Relaxed surfaces of Ti3Fe2Si3 (P63/mcm)

Miller indices refer to the conventional cell with roughly a = 7.2 Å, c = 4.8 Å. A slab's termination, or an adsorbate's site, needn't be the most stable one. Unless it was free, the lattice is the bulk crystal's, which may come from another functional.

A (10-10) slab (8 Fe, 12 Si and 12 Ti atoms), relaxed in r2SCAN:
32
Lattice="4.8374 0 0 0 7.169 0 0 0 25.9307" pbc="T T F"
Si 3.628 1.588 7.263
Si 1.209 5.581 7.263
Fe 0 3.584 7.959
Fe 2.419 3.584 7.959
Ti 1.209 0.955 8.056
Ti 3.628 6.214 8.056
Ti 3.628 1.682 9.842
Ti 1.209 5.487 9.842
Si 1.209 2.839 9.886
Si 3.628 4.33 9.886
Ti 1.209 0.835 11.362
Ti 3.628 6.334 11.362
Fe 0 3.584 11.929
Fe 2.419 3.584 11.929
Si 3.628 1.458 12.362
Si 1.209 5.711 12.362
Si 1.209 2.127 13.568
Si 3.628 5.042 13.568
Fe 0 0 14.001
Fe 2.419 0 14.001
Ti 3.628 2.749 14.568
Ti 1.209 4.42 14.568
Si 3.628 0.745 16.044
Si 1.209 6.424 16.044
Ti 1.209 1.902 16.088
Ti 3.628 5.266 16.088
Ti 3.628 2.629 17.874
Ti 1.209 4.54 17.874
Fe 0 0 17.972
Fe 2.419 0 17.972
Si 1.209 1.997 18.667
Si 3.628 5.172 18.667

A (0001) slab (12 Fe, 18 Si and 18 Ti atoms), relaxed in r2SCAN:
48
Lattice="7.169 0 0 -3.5845 6.2085 0 0 0 29.2122" pbc="T T F"
Fe 0 4.139 7.562
Si -1.452 2.522 8.523
Si 2.126 3.69 8.523
Si -0.674 6.205 8.523
Ti 0.862 1.518 8.618
Ti -2.701 4.703 8.618
Ti 1.839 6.196 8.618
Fe 3.584 2.07 9.622
Fe 0 4.139 9.868
Si 4.258 0.019 10.978
Ti -0.846 1.476 10.964
Si 1.472 2.511 10.978
Si 5.024 3.678 10.978
Ti 2.729 4.737 10.964
Ti -1.883 6.203 10.964
Fe 3.584 2.07 12.138
Fe 0 4.139 12.251
Si 2.899 0.003 13.393
Ti 0.855 1.485 13.389
Si 5.717 2.509 13.393
Si 2.138 3.697 13.393
Ti -2.726 4.726 13.389
Ti 1.871 6.206 13.389
Fe 3.584 2.07 14.565
Fe 0 4.139 14.647
Ti 1.713 0.002 15.823
Ti 6.31 1.483 15.823
Si 1.446 2.512 15.819
Si -2.132 3.7 15.819
Ti 2.73 4.724 15.823
Si 0.686 6.205 15.819
Fe 3.584 2.07 16.961
Fe 0 4.139 17.074
Ti 5.467 0.005 18.248
Ti 0.855 1.471 18.248
Si -1.439 2.53 18.234
Si 2.113 3.697 18.234
Ti 4.431 4.732 18.248
Si -0.674 6.19 18.234
Fe 3.584 2.07 19.344
Fe 0 4.139 19.59
Ti 1.745 0.012 20.594
Ti 6.286 1.505 20.594
Ti 2.723 4.691 20.594
Si 4.259 0.003 20.689
Si 1.458 2.519 20.689
Si 5.037 3.686 20.689
Fe 3.584 2.07 21.65

A (11-20) slab (12 Fe, 18 Si and 18 Ti atoms, net moment 0.2 μB), relaxed in r2SCAN:
48
Lattice="4.8374 0 0 0 12.417 0 0 0 25.2894" pbc="T T F"
Si 3.628 2.598 7.662
Si 3.628 9.791 7.661
Ti 3.628 12.383 7.699
Ti 1.209 1.782 8.141
Ti 1.209 10.627 8.119
Si 3.628 6.208 8.428
Fe 2.442 4.134 9.191
Fe 4.814 4.134 9.191
Fe 2.441 8.286 9.185
Fe 4.815 8.286 9.185
Si 1.209 6.212 9.48
Ti 3.628 1.529 9.999
Ti 3.628 10.905 9.988
Si 1.209 2.513 10.54
Si 1.209 9.915 10.525
Ti 1.209 0.003 10.599
Ti 3.628 6.205 10.963
Si 3.628 3.723 11.289
Si 3.628 8.703 11.281
Ti 1.209 4.784 11.709
Ti 1.209 7.651 11.708
Si 3.628 0 12.012
Fe 0 2.056 12.645
Fe 2.419 2.056 12.645
Fe 0 10.361 12.645
Fe 2.419 10.361 12.645
Si 1.209 0 13.277
Ti 3.628 4.784 13.58
Ti 3.628 7.651 13.581
Si 1.209 3.723 14.001
Si 1.209 8.703 14.008
Ti 1.209 6.205 14.326
Ti 3.628 0.003 14.691
Si 3.628 2.513 14.749
Si 3.628 9.915 14.765
Ti 1.209 1.529 15.29
Ti 1.209 10.905 15.302
Si 3.628 6.212 15.809
Fe 0.023 4.134 16.098
Fe 2.396 4.134 16.098
Fe 0.022 8.286 16.104
Fe 2.397 8.286 16.104
Si 1.209 6.208 16.862
Ti 3.628 1.782 17.148
Ti 3.628 10.627 17.17
Si 1.209 2.598 17.627
Si 1.209 9.791 17.629
Ti 1.209 12.383 17.59

A (11-22) slab (24 Fe, 36 Si and 36 Ti atoms, net moment 2.6 μB), relaxed in r2SCAN:
96
Lattice="8.6484 0 0 0 12.417 0 0 0 25.9635" pbc="T T F"
Si 0.548 12.415 7.435
Ti 4.622 1.456 7.529
Ti 4.739 11.038 7.558
Si 8.329 8.696 7.75
Si 8.311 3.692 7.768
Ti 8.2 6.203 7.994
Fe 1.528 2.101 8.059
Si 3.495 3.643 8.074
Fe 5.907 4.063 8.085
Fe 5.935 8.376 8.084
Si 3.528 8.818 8.125
Fe 1.526 10.293 8.056
Ti 3.678 6.222 8.185
Si 2.778 12.398 8.439
Ti 7.346 1.461 8.503
Ti 7.383 10.921 8.487
Ti 1.532 4.684 9.332
Si 6.038 6.213 9.263
Ti 1.549 7.725 9.335
Si 5.415 2.482 9.795
Si 5.427 9.939 9.811
Ti 5.173 12.413 9.933
Fe 2.947 2.034 9.981
Fe 7.261 4.147 10.016
Fe 7.285 8.267 10.013
Fe 2.963 10.381 9.988
Ti 0.737 0.01 10.113
Si 0.488 2.53 10.206
Si 0.511 9.888 10.218
Ti 4.348 4.708 10.469
Ti 4.371 7.715 10.466
Si 8.574 6.206 10.582
Si 3.086 12.414 11.402
Ti 7.236 1.471 11.479
Ti 7.259 10.956 11.485
Si 2.418 3.684 11.741
Si 2.438 8.72 11.75
Ti 2.256 6.204 11.872
Fe 4.308 2.069 11.986
Fe 8.647 4.145 11.993
Ti 6.416 6.208 11.992
Fe 0.017 8.268 11.992
Fe 4.317 10.345 11.999
Si 6.19 3.695 12.162
Si 6.209 8.725 12.168
Ti 1.382 1.477 12.524
Ti 1.411 10.914 12.535
Si 5.541 0 12.624
Si 0.137 6.208 13.34
Ti 4.266 4.706 13.429
Ti 4.295 7.686 13.44
Si 8.116 2.517 13.796
Si 8.135 9.903 13.802
Ti 7.909 0 13.971
Fe 5.66 2.06 13.972
Fe 1.36 4.137 13.964
Fe 1.369 8.277 13.977
Fe 5.678 10.353 13.97
Ti 3.421 12.413 14.091
Si 3.239 2.511 14.214
Si 3.259 9.892 14.223
Ti 7.066 4.747 14.478
Ti 7.089 7.68 14.484
Si 2.591 6.205 14.562
Si 5.752 12.414 15.381
Ti 1.306 1.506 15.498
Ti 1.329 10.917 15.494
Si 5.166 3.68 15.745
Si 5.19 8.738 15.757
Ti 4.94 6.219 15.85
Fe 7.065 10.356 15.948
Fe 7.04 2.058 15.95
Fe 2.714 4.173 15.976
Ti 0.504 6.204 16.031
Fe 2.73 8.242 15.982
Si 0.25 3.73 16.152
Si 0.262 8.69 16.168
Ti 4.128 1.516 16.629
Ti 4.146 10.892 16.631
Si 8.287 0.004 16.701
Ti 6.942 4.712 17.477
Si 2.9 6.189 17.524
Ti 6.98 7.669 17.46
Ti 1.999 0.013 17.779
Si 2.149 2.609 17.839
Fe 8.391 2.167 17.88
Fe 4.151 4.084 17.907
Fe 4.149 8.309 17.905
Si 2.182 9.851 17.889
Fe 8.418 10.272 17.879
Ti 6.125 12.411 17.97
Si 5.997 2.488 18.214
Si 6.014 9.9 18.195
Ti 0.939 4.829 18.405
Ti 1.055 7.665 18.435
Si 5.129 6.206 18.528
